Relaxed point defects in YSbSe3 (Pnma)

Each is one defect in a periodic cell, named by the atoms that it adds and removes. Nearby atoms may have rearranged, and its site needn't be the most stable one. Unless it was free, the lattice is the bulk crystal's, which may come from another functional.

One Sb vacancy (Sb11Se36Y12, net moment 1 μB), relaxed in r2SCAN+rVV10:
59
Lattice="10.4998 0 0 20.9996 12.1338 0 20.9996 0 13.4351" pbc="T T T"
Se 6.952 1.024 0.434
Y 12.199 1.031 0.38
Y 12.221 5.066 0.412
Se 17.444 9.133 0.423
Y 22.715 9.116 0.417
Se 17.455 5.068 0.452
Se 10.727 3.05 1.647
Se 31.719 11.141 1.632
Se 21.229 7.087 1.655
Sb 25.803 7.086 2.018
Sb 25.785 11.135 2.02
Sb 15.272 3.041 2.065
Se 13.696 1.015 2.87
Se 13.731 5.073 2.876
Se 24.241 9.11 2.872
Se 29.426 9.066 3.821
Se 8.369 1.038 3.858
Se 18.868 5.029 3.884
Sb 20.421 3.038 4.741
Sb 20.459 7.046 4.729
Sb 30.918 11.121 4.718
Se 36.974 11.135 5.042
Se 26.442 7.041 5.085
Se 15.828 3.024 5.172
Se 12.113 0.982 6.284
Se 22.629 5.034 6.272
Y 27.935 9.086 6.298
Se 33.083 9.113 6.257
Y 17.434 1.02 6.369
Y 27.897 5.03 6.397
Y 24.503 7.074 7.092
Y 35.081 11.083 7.055
Se 40.306 11.104 7.136
Se 19.329 3.029 7.178
Y 24.489 3.007 7.227
Se 29.826 7.068 7.166
Se 36.511 9.092 8.345
Se 15.477 0.988 8.399
Se 25.922 5.042 8.437
Se 21.995 0.993 8.631
Sb 31.883 9.148 8.683
Sb 32.14 5.069 8.779
Se 44.035 11.171 9.511
Se 33.502 7.186 9.551
Se 38.801 11.133 10.543
Se 28.294 3.055 10.563
Se 38.806 7.088 10.566
Sb 26.771 1.022 11.463
Sb 26.765 5.07 11.482
Sb 37.268 9.116 11.45
Se 20.866 1.055 11.717
Se 31.355 5.074 11.769
Se 41.845 9.118 11.761
Y 29.862 3.038 12.994
Se 35.158 3.046 13.028
Se 35.143 7.094 13.018
Y 40.348 7.095 13.012
Se 45.631 11.137 13.004
Y 40.367 11.171 12.967
